Relaxed structures: In0.25Al0.6875Ga0.0625As0.4375P0.5625/AlAs on GaAs0.875Sb0.125(001)

Each layer is strained to the substrate's lattice, and an alloy is one quasirandom cell.

Bulk In0.25Al0.6875Ga0.0625As0.4375P0.5625, strained in its (001) plane (11 Al, 7 As, 1 Ga, 4 In and 9 P atoms), relaxed in r2SCAN+rVV10:
32
Lattice="8.0723 0 0 0 8.0723 0 0 0 11.1809" pbc="T T T"
Al 8.053 0.044 0.736
In 8.008 3.994 0.689
Al 4.055 0.054 0.818
Al 4.107 3.984 0.777
P 1.995 0.11 2.046
P 6.076 0.011 2.137
As 2.092 3.938 2.133
P 5.982 4.033 2.224
Al 1.975 1.956 3.516
Al 6.085 2.005 3.474
In 2.022 6.122 3.549
Al 6.049 6.073 3.515
As 4.045 1.992 4.845
P 8.053 2 4.827
P 7.961 6.063 4.943
P 4.149 6.076 4.968
Al 8.007 0.032 6.212
Al 4.054 4.036 6.224
Ga 8.052 3.995 6.179
Al 4.101 8.071 6.267
As 2.01 0.085 7.555
P 6.065 0.104 7.583
As 2.002 3.949 7.591
As 6.069 3.938 7.621
Al 1.987 1.993 9.084
Al 6.091 1.952 9.051
In 1.994 6.072 9.104
In 6.079 6.118 9.059
P 8.054 1.901 10.401
As 4.064 2.004 10.476
P 8.057 6.17 10.601
As 4.053 6.066 10.688

Bulk AlAs, strained in its (001) plane (AlAs), relaxed in r2SCAN+rVV10:
{"group": "I-4m2", "cell": {"a": 4.036, "c": 5.625}, "sites": [["Al", "2d", 0, 0.5, 0.75], ["As", "2b", 0, 0, 0.5]]}

A superlattice of the two layers (41 Al, 33 As, 1 Ga, 6 In and 15 P atoms), relaxed in r2SCAN:
96
Lattice="8.0723 0 0 0 8.0723 0 0 0 33.6517" pbc="T T T"
Al 4.059 0.017 0.747
Al 8.051 0.007 0.733
Al 4.103 4.032 0.719
In 8.012 4.045 0.686
P 2.011 0.082 2.012
As 2.107 3.961 2.108
P 6.061 8.056 2.107
P 5.966 4.058 2.192
Al 6.076 2.005 3.425
Al 1.986 1.953 3.467
Al 6.039 6.07 3.512
In 2.033 6.122 3.551
As 4.046 1.989 4.817
P 8.053 1.997 4.779
P 7.96 6.065 4.928
P 4.152 6.076 4.975
Al 8.007 0.038 6.19
Al 4.054 4.029 6.213
Ga 8.052 3.989 6.154
Al 4.102 0.006 6.257
As 2.007 0.087 7.544
P 6.069 0.106 7.572
As 1.999 3.945 7.578
As 6.072 3.934 7.608
Al 6.093 1.95 9.043
Al 1.985 1.993 9.077
In 1.993 6.071 9.098
In 6.08 6.117 9.053
P 8.053 1.9 10.396
As 4.064 2.003 10.468
P 8.057 6.169 10.604
As 4.054 6.065 10.69
Al 8.052 0.049 11.919
In 8.004 3.988 11.875
Al 4.053 0.06 12
Al 4.11 3.977 11.961
P 1.993 0.12 13.235
P 6.074 0.021 13.324
As 2.092 3.92 13.315
P 5.98 4.021 13.419
Al 1.975 1.956 14.728
Al 6.084 1.997 14.694
In 2.02 6.114 14.709
Al 6.046 6.078 14.689
As 4.04 1.987 16.079
P 8.056 2.004 16.061
P 4.142 6.076 16.127
P 7.961 6.061 16.11
Al 8.039 0.003 17.408
Al 8.049 4.027 17.387
Al 4.054 4.066 17.421
Al 4.063 8.035 17.47
As 2.006 4.046 18.794
As 6.061 4.027 18.839
As 1.999 8.058 18.811
As 6.068 0.004 18.872
Al 2.014 2.019 20.208
Al 2.003 6.049 20.23
Al 6.064 6.045 20.249
Al 6.055 2.023 20.259
As 0.011 2.02 21.646
As 4.022 2.019 21.642
As 4.029 6.051 21.638
As 0.003 6.05 21.659
Al 0.003 0.002 23.057
Al 0.004 4.032 23.058
Al 4.031 4.036 23.053
Al 4.031 8.071 23.052
As 2.018 0.001 24.47
As 6.053 0.002 24.464
As 2.017 4.036 24.465
As 6.055 4.034 24.459
Al 2.016 2.023 25.875
Al 6.057 2.022 25.875
Al 2.015 6.05 25.871
Al 6.058 6.051 25.871
As 0.002 2.024 27.293
As 4.035 2.031 27.276
As 4.034 6.044 27.272
As 0.004 6.051 27.288
Al 0.009 0 28.695
Al 4.031 0 28.655
Al 0.005 4.041 28.712
Al 4.035 4.039 28.703
As 2.044 0.004 30.092
As 2.025 4.039 30.133
As 6.052 4.046 30.117
As 6.033 8.069 30.059
Al 2.044 2.004 31.529
Al 6.037 1.995 31.48
Al 2.048 6.075 31.525
Al 6.032 6.086 31.505
As 8.052 1.912 32.855
As 8.067 6.174 32.859
As 4.069 2.015 32.952
As 4.05 6.068 32.975
